Relaxed structures from a DFT study of S substituting for Ru at the coincidence interface of RuAl(110) with Ta-terminated WC-type TaN(0001)

They can include metastable forms and reference structures, such as a clean host or a free molecule. Learned potentials proposed many of the starting structures, and made any amorphous part.

A periodic cell (Al72N60Ru71STa80), relaxed in r2SCAN with the first 64 atoms held:
284
Lattice="5.9655 8.4365 0 -11.931 8.4365 0 0.6049 -0.4314 24.0188" pbc="T T T"
Ru -0.198 3.877 0.05
Ru 2.674 3.873 0.046
Ru -9.371 7.977 0.029
Ru 2.785 8.096 0.05
Ru 5.657 8.091 0.046
Ru -6.388 12.195 0.029
Ru -3.021 3.96 0.136
Ru -6.536 7.944 0.085
Ru -0.039 8.178 0.136
Ru -3.553 12.163 0.085
Al -7.869 5.762 0.229
Al -4.887 9.981 0.229
Al 1.196 1.733 0.281
Al -4.742 5.963 0.293
Al 4.179 5.951 0.281
Al -1.648 6.105 0.28
Al -1.759 10.181 0.293
Al 1.334 10.323 0.28
Al -1.744 1.773 0.514
Al 1.239 5.992 0.514
Al -7.832 10.123 0.498
Al -4.849 14.341 0.498
N -7.121 5.087 20.329
N -4.138 9.305 20.329
N 0.288 2.91 20.411
N 2.993 4.179 20.408
N -2.124 4.574 20.388
N 0.577 5.854 20.417
N -4.454 6.329 20.361
N -9.497 6.762 20.38
N 3.271 7.128 20.411
N -1.829 7.568 20.38
N -6.803 8.029 20.374
N 5.976 8.397 20.408
N 0.858 8.792 20.388
N -9.223 9.69 20.395
N 3.56 10.072 20.417
N -1.472 10.547 20.361
N -6.514 10.981 20.38
N 1.154 11.786 20.38
N -3.82 12.247 20.374
N -6.24 13.908 20.395
Ta -5.48 4.962 21.841
Ta -7.744 6.663 21.811
Ta -5.074 7.925 21.828
Ta -2.498 9.18 21.841
Ta -4.761 10.881 21.811
Ta -2.091 12.143 21.828
Ta -0.699 1.495 21.908
Ta 2.005 2.802 21.868
Ta -3.192 3.158 21.86
Ta -0.463 4.375 21.855
Ta 2.284 5.713 21.908
Ta -2.798 6.119 21.855
Ta 4.987 7.02 21.868
Ta -0.21 7.376 21.86
Ta -10.173 8.265 21.854
Ta 2.52 8.593 21.855
Ta -7.499 9.578 21.879
Ta 0.185 10.337 21.855
Ta -7.19 12.484 21.854
Ta -4.517 13.796 21.879
Ru -2.602 7.623 24.012
Ru 0.381 11.841 24.012
Al -4.733 3.892 2.284
Ru -6.28 5.942 2.279
Ru -3.238 5.983 2.315
Al -10.753 8.027 2.329
Al -4.773 8.032 2.263
Al -1.752 8.109 2.284
Ru -6.262 10.127 2.332
Ru -3.297 10.161 2.278
Ru -0.255 10.203 2.313
Al -7.771 12.244 2.329
Al -1.792 12.25 2.263
Ru -3.279 14.345 2.334
Ru -0.241 1.75 2.408
Al -1.715 3.872 2.386
Al 1.216 3.889 2.354
Ru -0.284 5.999 2.383
Ru 2.744 5.969 2.408
Al -7.818 8.04 2.357
Al 1.273 8.09 2.382
Al 4.197 8.108 2.355
Ru -9.306 10.174 2.388
Ru 2.699 10.219 2.382
Al -4.832 12.258 2.359
Ru -6.324 14.392 2.39
Ru -3.259 3.872 4.445
Al -7.748 5.949 4.442
Al -4.757 5.965 4.427
Ru -9.261 8.06 4.433
Ru -6.252 8.054 4.4
Ru -3.266 8.076 4.4
Ru -0.271 8.09 4.437
Al -4.767 10.169 4.44
Al -1.771 10.181 4.42
Ru -6.279 12.281 4.43
Ru -3.265 12.272 4.405
Ru -0.282 12.294 4.4
Al -1.766 1.767 4.509
Al 1.198 1.759 4.535
Ru -0.277 3.881 4.474
Ru 2.698 3.861 4.458
Al -1.776 5.984 4.495
Al 1.222 5.985 4.502
Al 4.178 5.979 4.537
Ru 2.705 8.103 4.479
Ru 5.682 8.08 4.457
Al -7.753 10.166 4.456
Al 1.209 10.203 4.494
Al -4.766 14.383 4.458
Al -4.762 3.864 6.527
Ru -6.26 5.955 6.542
Al -7.748 8.068 6.483
Al -4.775 8.071 6.502
Al -1.749 8.076 6.516
Ru -3.269 10.182 6.527
Al -4.771 12.286 6.479
Al -1.773 12.289 6.516
Ru -0.289 1.774 6.617
Al -1.769 3.885 6.592
Al 1.205 3.876 6.57
Ru -3.268 5.976 6.584
Ru -0.265 5.987 6.606
Ru 2.694 5.995 6.62
Al -10.719 8.095 6.553
Al 1.209 8.103 6.596
Al 4.191 8.099 6.566
Ru -9.215 10.2 6.581
Ru -6.263 10.175 6.552
Ru -0.287 10.192 6.572
Ru 2.708 10.206 6.616
Al -7.733 12.312 6.55
Ru -6.23 14.42 6.58
Ru -3.273 14.396 6.556
Al -4.796 5.963 8.621
Ru -6.304 8.044 8.626
Ru -9.181 8.086 8.627
Ru -3.25 8.071 8.608
Al -4.776 10.184 8.625
Al -1.829 10.187 8.622
Ru -6.2 12.308 8.631
Ru -3.327 12.298 8.603
Al 1.27 1.782 8.666
Ru -3.3 3.86 8.716
Ru -0.26 3.899 8.727
Ru 2.706 3.903 8.664
Al -7.766 5.929 8.658
Al -1.759 5.952 8.713
Al 4.257 6 8.663
Ru -0.303 8.084 8.726
Ru 2.736 8.122 8.723
Ru 5.681 8.127 8.672
Al -7.717 10.225 8.681
Al 1.191 10.16 8.732
Ru -0.27 12.275 8.67
Al -4.74 14.453 8.685
Al -1.747 1.813 8.766
Al 1.235 6.022 8.753
Al -4.83 8.245 10.438
Al -10.688 8.138 10.529
Al -1.874 12.233 10.497
Al -7.702 12.354 10.528
Al -1.779 3.962 10.745
Al -1.842 7.893 10.741
Al -7.74 8.084 10.738
Al 1.243 8.134 10.744
Al -4.742 12.305 10.732
Al -4.883 3.636 10.771
Al 1.362 4.018 10.77
Al 4.323 8.26 10.783
Ru -0.043 1.906 10.924
Ru 2.962 6.114 10.919
Ru -0.56 10.088 10.908
Ru -6.434 5.816 10.989
Ru -0.133 5.987 11.026
Ru -3.363 10.112 10.973
Ru -9.134 10.222 10.989
Ru -6.268 10.245 10.981
Ru 2.771 10.245 11.04
Ru -6.144 14.441 10.991
Ru -3.277 14.455 10.975
S -4.241 6.289 11.512
Ta -2.139 12.116 13.147
Ta -0.789 1.453 13.217
Ta 1.915 2.692 13.21
Ta -3.074 3.205 13.244
Ta -0.432 4.408 13.199
Ta 2.169 5.684 13.201
Ta -7.822 6.586 13.201
Ta 4.902 6.905 13.208
Ta -0.117 7.466 13.198
Ta -5.137 7.917 13.153
Ta -10.251 8.251 13.153
Ta 2.567 8.619 13.208
Ta -2.379 9.184 13.207
Ta -7.552 9.569 13.181
Ta 0.297 10.415 13.201
Ta -4.804 10.82 13.175
Ta -7.268 12.473 13.152
Ta -4.564 13.775 13.181
Ta -5.393 4.933 13.28
Ta -2.674 6.157 13.252
N 2.959 4.166 14.65
N -6.844 8.009 14.641
N -4.133 9.287 14.639
N -1.439 10.544 14.645
N -6.553 10.938 14.636
N -3.857 12.227 14.641
N -3.569 15.154 14.643
N 0.258 2.874 14.684
N -4.743 3.367 14.721
N -2.069 4.609 14.704
N -7.123 5.066 14.664
N 0.553 5.86 14.677
N -4.432 6.326 14.671
N 3.242 7.095 14.682
N -1.769 7.576 14.694
N 5.947 8.378 14.66
N 0.911 8.829 14.69
N -9.257 9.668 14.651
N 3.541 10.074 14.694
N -6.275 13.883 14.652
Ta -0.707 1.495 16.104
Ta 1.978 2.771 16.089
Ta -3.076 3.204 16.115
Ta -0.4 4.454 16.103
Ta -5.449 4.914 16.104
Ta 2.273 5.714 16.096
Ta -2.767 6.171 16.101
Ta -7.839 6.603 16.072
Ta 4.961 6.988 16.09
Ta -0.094 7.421 16.098
Ta -5.149 7.873 16.062
Ta -10.245 8.262 16.067
Ta 2.579 8.67 16.102
Ta -2.467 9.129 16.078
Ta -7.551 9.543 16.071
Ta 0.214 10.386 16.095
Ta -4.857 10.821 16.062
Ta -2.167 12.089 16.057
Ta -7.263 12.48 16.063
Ta -4.568 13.759 16.072
N 0.293 2.906 17.543
N 2.984 4.182 17.533
N -2.086 4.606 17.543
N -7.146 5.055 17.51
N 0.594 5.862 17.542
N -4.46 6.324 17.52
N 3.275 7.123 17.542
N -1.784 7.572 17.53
N -6.84 8.014 17.508
N 5.968 8.399 17.536
N 0.894 8.822 17.537
N -4.16 9.275 17.502
N -9.238 9.674 17.523
N 3.578 10.079 17.547
N -1.479 10.538 17.512
N -6.554 10.953 17.51
N 1.199 11.787 17.538
N -3.859 12.23 17.506
N -6.256 13.891 17.523
N -3.571 15.171 17.513
Ta -7.833 6.614 18.942
Ta -5.146 7.879 18.944
Ta -4.85 10.832 18.939
Ta -2.164 12.095 18.943
Ta -0.702 1.503 18.998
Ta 1.991 2.78 18.977
Ta -3.09 3.19 18.982
Ta -0.406 4.457 18.984
Ta -5.453 4.915 18.959
Ta 2.28 5.721 18.996
Ta -2.781 6.159 18.97
Ta 4.974 6.997 18.977
Ta -0.107 7.409 18.977
Ta -10.229 8.281 18.966
Ta 2.576 8.674 18.983
Ta -2.47 9.134 18.952
Ta -7.535 9.56 18.969
Ta 0.201 10.376 18.967
Ta -7.247 12.499 18.964
Ta -4.553 13.778 18.969

A periodic cell (Al72N60Ru71STa80), relaxed in r2SCAN with the first 64 atoms held:
284
Lattice="5.9655 8.4365 0 -11.931 8.4365 0 0.6049 -0.4314 24.0188" pbc="T T T"
Ru -0.198 3.877 0.05
Ru 2.674 3.873 0.046
Ru -9.371 7.977 0.029
Ru 2.785 8.096 0.05
Ru 5.657 8.091 0.046
Ru -6.388 12.195 0.029
Ru -3.021 3.96 0.136
Ru -6.536 7.944 0.085
Ru -0.039 8.178 0.136
Ru -3.553 12.163 0.085
Al -7.869 5.762 0.229
Al -4.887 9.981 0.229
Al 1.196 1.733 0.281
Al -4.742 5.963 0.293
Al 4.179 5.951 0.281
Al -1.648 6.105 0.28
Al -1.759 10.181 0.293
Al 1.334 10.323 0.28
Al -1.744 1.773 0.514
Al 1.239 5.992 0.514
Al -7.832 10.123 0.498
Al -4.849 14.341 0.498
N -7.121 5.087 20.329
N -4.138 9.305 20.329
N 0.288 2.91 20.411
N 2.993 4.179 20.408
N -2.124 4.574 20.388
N 0.577 5.854 20.417
N -4.454 6.329 20.361
N -9.497 6.762 20.38
N 3.271 7.128 20.411
N -1.829 7.568 20.38
N -6.803 8.029 20.374
N 5.976 8.397 20.408
N 0.858 8.792 20.388
N -9.223 9.69 20.395
N 3.56 10.072 20.417
N -1.472 10.547 20.361
N -6.514 10.981 20.38
N 1.154 11.786 20.38
N -3.82 12.247 20.374
N -6.24 13.908 20.395
Ta -5.48 4.962 21.841
Ta -7.744 6.663 21.811
Ta -5.074 7.925 21.828
Ta -2.498 9.18 21.841
Ta -4.761 10.881 21.811
Ta -2.091 12.143 21.828
Ta -0.699 1.495 21.908
Ta 2.005 2.802 21.868
Ta -3.192 3.158 21.86
Ta -0.463 4.375 21.855
Ta 2.284 5.713 21.908
Ta -2.798 6.119 21.855
Ta 4.987 7.02 21.868
Ta -0.21 7.376 21.86
Ta -10.173 8.265 21.854
Ta 2.52 8.593 21.855
Ta -7.499 9.578 21.879
Ta 0.185 10.337 21.855
Ta -7.19 12.484 21.854
Ta -4.517 13.796 21.879
Ru -2.602 7.623 24.012
Ru 0.381 11.841 24.012
Al -4.748 3.882 2.285
Al 1.207 3.88 2.349
Ru -6.287 5.932 2.278
Ru -3.248 5.974 2.313
Al -10.758 8.018 2.33
Al -4.782 8.024 2.262
Al -1.762 8.1 2.284
Ru -6.266 10.118 2.333
Ru -3.303 10.153 2.279
Ru -0.263 10.192 2.317
Al -7.773 12.237 2.326
Al -1.795 12.242 2.268
Ru -3.283 14.336 2.334
Ru -0.246 1.74 2.407
Al -1.723 3.864 2.384
Ru -0.291 5.99 2.378
Ru 2.738 5.959 2.403
Al -7.82 8.031 2.359
Al 1.26 8.083 2.384
Al 4.194 8.099 2.351
Ru -9.311 10.164 2.387
Ru 2.691 10.209 2.381
Al -4.836 12.249 2.356
Ru -6.324 14.383 2.384
Ru 2.693 3.845 4.443
Ru -3.283 3.853 4.439
Al -7.757 5.932 4.443
Al -4.784 5.944 4.418
Ru -9.268 8.046 4.431
Ru -6.26 8.04 4.408
Ru -3.285 8.055 4.401
Ru -0.296 8.073 4.44
Al -4.773 10.152 4.443
Al -1.794 10.161 4.429
Ru -6.279 12.264 4.428
Ru -3.276 12.258 4.407
Ru -0.298 12.268 4.413
Al -1.78 1.75 4.506
Al 1.188 1.745 4.534
Ru -0.295 3.861 4.468
Al -1.793 5.964 4.487
Al 1.201 5.967 4.495
Al 4.186 5.962 4.515
Ru 2.695 8.08 4.466
Ru 5.674 8.069 4.457
Al -7.756 10.151 4.456
Al 1.192 10.179 4.498
Al -4.776 14.371 4.459
Al 1.207 3.862 6.535
Ru -6.281 5.927 6.545
Al -7.762 8.048 6.486
Al -4.781 8.044 6.525
Al -1.81 8.041 6.527
Ru -3.295 10.148 6.547
Al -7.74 12.288 6.535
Al -4.775 12.266 6.484
Al -1.799 12.257 6.527
Ru -0.305 1.759 6.616
Al -4.777 3.823 6.551
Al -1.821 3.86 6.576
Ru -3.311 5.942 6.562
Ru -0.301 5.962 6.599
Ru 2.702 5.972 6.574
Al -10.73 8.076 6.552
Al 1.197 8.069 6.572
Al 4.178 8.082 6.56
Ru -9.224 10.178 6.574
Ru -6.266 10.155 6.557
Ru -0.316 10.155 6.583
Ru 2.689 10.181 6.61
Ru -6.244 14.401 6.579
Ru -3.286 14.374 6.56
Ru 2.69 3.888 8.643
Al -4.862 5.926 8.627
Al 1.239 5.997 8.638
Ru -6.333 8.043 8.619
Ru -9.198 8.051 8.633
Al -1.876 10.143 8.646
Ru -6.218 12.275 8.622
Ru -3.351 12.264 8.625
Al 1.26 1.743 8.656
Ru -0.287 3.874 8.666
Al -7.777 5.899 8.668
Al -1.835 5.927 8.681
Al 4.234 5.977 8.658
Ru -3.291 8.002 8.669
Ru -0.332 8.057 8.705
Ru 2.697 8.081 8.717
Ru 5.665 8.106 8.667
Al -4.791 10.122 8.666
Al -7.737 10.197 8.678
Al 1.194 10.159 8.718
Ru -0.311 12.222 8.674
Al -4.762 14.422 8.685
Al -1.789 1.777 8.751
Ru -3.31 3.857 8.756
Al -4.868 8.026 10.509
Al -10.709 8.111 10.532
Al -1.879 12.218 10.514
Al -7.713 12.311 10.525
Al -1.784 3.893 10.727
Al 1.361 3.863 10.66
Al -7.745 8.051 10.742
Al 1.228 8.211 10.685
Al -4.779 12.281 10.739
Al -4.911 3.629 10.789
Al -1.953 7.856 10.77
Al 4.294 8.206 10.755
Ru -0.081 1.904 10.918
Ru -3.632 5.846 10.941
Ru 2.917 6.053 10.932
Ru -0.584 10.015 10.935
Ru -6.424 5.852 10.999
Ru -3.415 10.086 10.985
Ru -9.149 10.169 10.974
Ru -6.278 10.201 10.977
Ru 2.778 10.186 11.027
Ru -6.187 14.427 10.981
Ru -3.306 14.416 10.98
S 0.525 5.954 11.54
Ta -5.117 7.899 13.147
Ta -0.791 1.474 13.219
Ta 1.951 2.69 13.206
Ta -3.082 3.267 13.204
Ta -0.404 4.417 13.227
Ta -5.369 4.956 13.219
Ta -2.711 6.217 13.212
Ta -7.791 6.584 13.185
Ta 4.922 6.923 13.214
Ta -10.239 8.256 13.153
Ta 2.592 8.658 13.203
Ta -2.37 9.176 13.211
Ta -7.535 9.56 13.178
Ta 0.306 10.443 13.209
Ta -4.801 10.799 13.18
Ta -2.124 12.108 13.151
Ta -7.248 12.47 13.155
Ta -4.56 13.78 13.177
Ta 2.25 5.69 13.308
Ta -0.098 7.506 13.254
N -7.11 5.078 14.649
N -6.832 8.011 14.64
N -4.125 9.296 14.645
N -9.251 9.671 14.648
N -1.433 10.552 14.65
N -6.543 10.939 14.64
N -3.847 12.23 14.636
N -3.565 15.158 14.64
N 0.263 2.889 14.672
N -4.735 3.385 14.706
N 2.982 4.163 14.681
N -2.066 4.626 14.691
N 0.578 5.87 14.712
N -4.416 6.336 14.651
N 3.26 7.104 14.701
N -1.762 7.604 14.708
N 5.955 8.392 14.659
N 0.91 8.841 14.693
N 3.539 10.089 14.681
N -6.265 13.889 14.653
Ta -0.703 1.504 16.103
Ta 1.984 2.776 16.092
Ta -3.069 3.215 16.102
Ta -0.397 4.464 16.107
Ta -5.442 4.923 16.085
Ta 2.284 5.721 16.129
Ta -2.759 6.181 16.096
Ta -7.834 6.608 16.066
Ta 4.972 6.996 16.096
Ta -0.088 7.433 16.114
Ta -5.142 7.879 16.055
Ta -10.238 8.267 16.066
Ta 2.586 8.68 16.105
Ta -2.461 9.142 16.085
Ta -7.543 9.545 16.071
Ta 0.221 10.4 16.095
Ta -4.849 10.825 16.064
Ta -2.16 12.097 16.055
Ta -7.25 12.482 16.072
Ta -4.56 13.763 16.071
N 0.296 2.911 17.543
N 2.99 4.183 17.542
N -2.082 4.612 17.539
N -7.14 5.06 17.503
N -4.456 6.328 17.514
N -9.532 6.738 17.512
N 3.281 7.132 17.55
N -1.779 7.578 17.533
N -6.836 8.017 17.506
N 5.972 8.405 17.536
N 0.9 8.831 17.541
N -4.156 9.278 17.503
N -9.234 9.677 17.523
N 3.581 10.086 17.543
N -1.473 10.546 17.514
N -6.548 10.954 17.513
N 1.205 11.796 17.53
N -3.853 12.235 17.506
N -6.249 13.895 17.525
N 0.597 5.867 17.553
Ta -7.83 6.616 18.94
Ta -5.144 7.88 18.942
Ta -4.847 10.834 18.94
Ta -2.161 12.099 18.942
Ta -0.7 1.506 18.998
Ta 1.993 2.781 18.979
Ta -3.088 3.194 18.978
Ta -0.405 4.459 18.986
Ta -5.451 4.919 18.954
Ta 2.283 5.724 19.005
Ta -2.78 6.162 18.967
Ta 4.977 7 18.98
Ta -0.106 7.413 18.982
Ta -10.226 8.283 18.966
Ta 2.578 8.679 18.986
Ta -2.468 9.137 18.954
Ta -7.533 9.562 18.969
Ta 0.203 10.381 18.967
Ta -7.243 12.501 18.968
Ta -4.549 13.78 18.969

A periodic cell (Al72N60Ru71STa80), relaxed in r2SCAN with the first 64 atoms held:
284
Lattice="5.9655 8.4365 0 -11.931 8.4365 0 0.6049 -0.4314 24.0188" pbc="T T T"
Ru -0.198 3.877 0.05
Ru 2.674 3.873 0.046
Ru -9.371 7.977 0.029
Ru 2.785 8.096 0.05
Ru 5.657 8.091 0.046
Ru -6.388 12.195 0.029
Ru -3.021 3.96 0.136
Ru -6.536 7.944 0.085
Ru -0.039 8.178 0.136
Ru -3.553 12.163 0.085
Al -7.869 5.762 0.229
Al -4.887 9.981 0.229
Al 1.196 1.733 0.281
Al -4.742 5.963 0.293
Al 4.179 5.951 0.281
Al -1.648 6.105 0.28
Al -1.759 10.181 0.293
Al 1.334 10.323 0.28
Al -1.744 1.773 0.514
Al 1.239 5.992 0.514
Al -7.832 10.123 0.498
Al -4.849 14.341 0.498
N -7.121 5.087 20.329
N -4.138 9.305 20.329
N 0.288 2.91 20.411
N 2.993 4.179 20.408
N -2.124 4.574 20.388
N 0.577 5.854 20.417
N -4.454 6.329 20.361
N -9.497 6.762 20.38
N 3.271 7.128 20.411
N -1.829 7.568 20.38
N -6.803 8.029 20.374
N 5.976 8.397 20.408
N 0.858 8.792 20.388
N -9.223 9.69 20.395
N 3.56 10.072 20.417
N -1.472 10.547 20.361
N -6.514 10.981 20.38
N 1.154 11.786 20.38
N -3.82 12.247 20.374
N -6.24 13.908 20.395
Ta -5.48 4.962 21.841
Ta -7.744 6.663 21.811
Ta -5.074 7.925 21.828
Ta -2.498 9.18 21.841
Ta -4.761 10.881 21.811
Ta -2.091 12.143 21.828
Ta -0.699 1.495 21.908
Ta 2.005 2.802 21.868
Ta -3.192 3.158 21.86
Ta -0.463 4.375 21.855
Ta 2.284 5.713 21.908
Ta -2.798 6.119 21.855
Ta 4.987 7.02 21.868
Ta -0.21 7.376 21.86
Ta -10.173 8.265 21.854
Ta 2.52 8.593 21.855
Ta -7.499 9.578 21.879
Ta 0.185 10.337 21.855
Ta -7.19 12.484 21.854
Ta -4.517 13.796 21.879
Ru -2.602 7.623 24.012
Ru 0.381 11.841 24.012
Al -4.743 3.873 2.286
Ru -6.283 5.923 2.279
Ru -3.245 5.964 2.318
Al -10.759 8.008 2.331
Al -4.777 8.014 2.265
Al -1.759 8.09 2.287
Ru -6.264 10.107 2.333
Ru -3.3 10.142 2.28
Ru -0.263 10.18 2.318
Al -7.774 12.226 2.33
Al -1.794 12.234 2.266
Ru -3.281 14.325 2.332
Ru -0.248 1.728 2.408
Al -1.722 3.853 2.388
Al 1.204 3.869 2.352
Ru 2.735 5.945 2.405
Ru -0.292 5.978 2.382
Al -7.817 8.021 2.357
Al 1.257 8.071 2.387
Al 4.19 8.087 2.352
Ru -9.311 10.152 2.387
Ru 2.691 10.196 2.384
Al -4.837 12.239 2.359
Ru -6.328 14.37 2.386
Ru -3.278 3.831 4.445
Ru 2.686 3.821 4.449
Al -7.747 5.917 4.44
Al -4.771 5.926 4.429
Ru -9.262 8.028 4.427
Ru -6.252 8.023 4.407
Ru -3.275 8.035 4.408
Al -4.768 10.136 4.442
Al -1.786 10.143 4.43
Ru -6.282 12.246 4.432
Ru -3.269 12.24 4.405
Ru -0.293 12.254 4.41
Al -1.78 1.724 4.51
Al 1.18 1.717 4.535
Ru -0.296 3.839 4.478
Al -1.79 5.94 4.499
Al 1.198 5.942 4.505
Al 4.164 5.936 4.527
Ru -0.295 8.046 4.452
Ru 5.668 8.039 4.452
Ru 2.684 8.058 4.472
Al -7.754 10.132 4.455
Al 1.187 10.159 4.493
Al -4.771 14.349 4.455
Al -4.77 3.804 6.548
Al 1.201 3.813 6.55
Ru -6.267 5.907 6.549
Al -10.721 8.039 6.532
Al -7.751 8.024 6.485
Al -4.77 8.017 6.526
Al -1.79 8.016 6.548
Al 4.154 8.042 6.549
Ru -3.285 10.121 6.548
Al -4.763 12.243 6.481
Al -1.791 12.236 6.523
Al -7.755 12.258 6.544
Ru -3.269 14.352 6.549
Ru -0.313 1.714 6.628
Al -1.811 3.816 6.593
Ru -3.291 5.915 6.586
Ru -0.299 5.927 6.62
Ru 2.671 5.932 6.606
Al 1.184 8.036 6.6
Ru -9.224 10.146 6.57
Ru -6.258 10.131 6.553
Ru -0.308 10.13 6.586
Ru 2.673 10.149 6.609
Ru -6.249 14.359 6.561
Al 1.23 1.7 8.641
Al -4.836 5.889 8.65
Al 4.217 5.914 8.639
Ru -9.202 8.049 8.634
Ru -6.317 8.011 8.621
Ru 5.659 8.015 8.623
Al -1.854 10.107 8.646
Ru -6.211 12.235 8.611
Ru -3.333 12.225 8.625
Al -4.742 14.344 8.64
Al -1.807 1.733 8.736
Ru -3.307 3.801 8.743
Ru -0.27 3.833 8.7
Ru 2.67 3.817 8.672
Al -7.77 5.877 8.664
Ru -3.279 7.978 8.672
Ru -0.334 8.016 8.736
Ru 2.703 8.051 8.718
Al -4.781 10.088 8.666
Al 1.175 10.104 8.743
Al -7.721 10.168 8.664
Ru -0.302 12.198 8.659
Al -1.812 5.88 8.757
Al 1.215 5.964 8.752
Al -10.688 7.834 10.469
Al -4.838 7.979 10.513
Al -1.851 12.191 10.509
Al -7.693 12.296 10.516
Al -1.765 3.775 10.743
Al 1.32 3.986 10.744
Al -7.733 8.028 10.734
Al 1.192 8.014 10.746
Al 4.249 8.173 10.732
Al -4.767 12.249 10.73
Al -4.91 3.641 10.786
Al -1.9 7.834 10.799
Ru -3.545 5.804 10.935
Ru 2.92 6.018 10.892
Ru -0.571 10.02 10.934
Ru -6.388 5.842 10.986
Ru -0.25 5.862 11.043
Ru -3.407 10.064 10.986
Ru 2.663 10.13 11.03
Ru -9.091 10.233 10.972
Ru -6.262 10.158 10.969
Ru -6.211 14.373 10.973
Ru -3.269 14.353 10.978
S 0.648 1.377 11.417
Ta -2.12 12.113 13.147
Ta -0.793 1.53 13.247
Ta -3.083 3.28 13.201
Ta -0.41 4.488 13.237
Ta -5.353 4.976 13.222
Ta 2.187 5.707 13.214
Ta -2.69 6.241 13.217
Ta -7.777 6.584 13.184
Ta 4.902 6.925 13.197
Ta -0.118 7.503 13.219
Ta -5.111 7.897 13.151
Ta -10.211 8.266 13.155
Ta 2.598 8.666 13.193
Ta -2.368 9.194 13.221
Ta -7.52 9.565 13.179
Ta 0.302 10.448 13.207
Ta -4.799 10.8 13.18
Ta -7.262 12.48 13.153
Ta -4.569 13.783 13.165
Ta 1.942 2.766 13.265
N -7.107 5.086 14.648
N -6.831 8.02 14.64
N 5.952 8.417 14.641
N -4.125 9.303 14.649
N -6.547 10.946 14.64
N -3.85 12.238 14.63
N -6.27 13.895 14.642
N -3.569 15.167 14.629
N 0.274 2.91 14.703
N -4.731 3.396 14.708
N 2.966 4.182 14.663
N -2.073 4.644 14.701
N 0.561 5.887 14.697
N -4.415 6.346 14.661
N 3.252 7.113 14.678
N -1.75 7.619 14.716
N 0.92 8.857 14.686
N -9.251 9.679 14.655
N 3.547 10.102 14.681
N -1.429 10.564 14.656
Ta -0.701 1.515 16.105
Ta 1.986 2.786 16.107
Ta -3.068 3.226 16.102
Ta -0.397 4.475 16.115
Ta -5.443 4.932 16.087
Ta 2.282 5.734 16.104
Ta -2.762 6.193 16.1
Ta -7.835 6.615 16.064
Ta 4.969 7.004 16.082
Ta -0.084 7.446 16.105
Ta -5.142 7.886 16.058
Ta -10.24 8.275 16.065
Ta 2.588 8.688 16.098
Ta -2.459 9.152 16.088
Ta -7.544 9.553 16.073
Ta 0.225 10.409 16.093
Ta -4.851 10.834 16.064
Ta -2.16 12.105 16.053
Ta -7.254 12.492 16.065
Ta -4.563 13.771 16.064
N 0.296 2.917 17.549
N -4.76 3.366 17.531
N 2.989 4.193 17.538
N -2.084 4.619 17.542
N -7.141 5.066 17.503
N 0.6 5.876 17.548
N -4.457 6.334 17.517
N -9.534 6.743 17.509
N 3.281 7.137 17.54
N -1.778 7.586 17.534
N -6.838 8.022 17.506
N 5.97 8.411 17.531
N 0.903 8.838 17.538
N -4.158 9.285 17.505
N -9.234 9.681 17.525
N 3.582 10.092 17.543
N -1.473 10.553 17.515
N -6.549 10.962 17.511
N -3.855 12.242 17.503
N -6.251 13.902 17.519
Ta -7.831 6.618 18.94
Ta -5.144 7.884 18.943
Ta -4.847 10.837 18.94
Ta -2.162 12.102 18.942
Ta -0.7 1.508 18.999
Ta 1.994 2.785 18.982
Ta -3.088 3.197 18.978
Ta -0.405 4.463 18.988
Ta -5.451 4.922 18.954
Ta 2.283 5.728 18.999
Ta -2.78 6.166 18.969
Ta 4.976 7.003 18.975
Ta -0.105 7.417 18.979
Ta -10.227 8.285 18.965
Ta 2.579 8.681 18.983
Ta -2.468 9.141 18.955
Ta -7.533 9.565 18.97
Ta 0.204 10.384 18.966
Ta -7.244 12.505 18.965
Ta -4.551 13.783 18.966
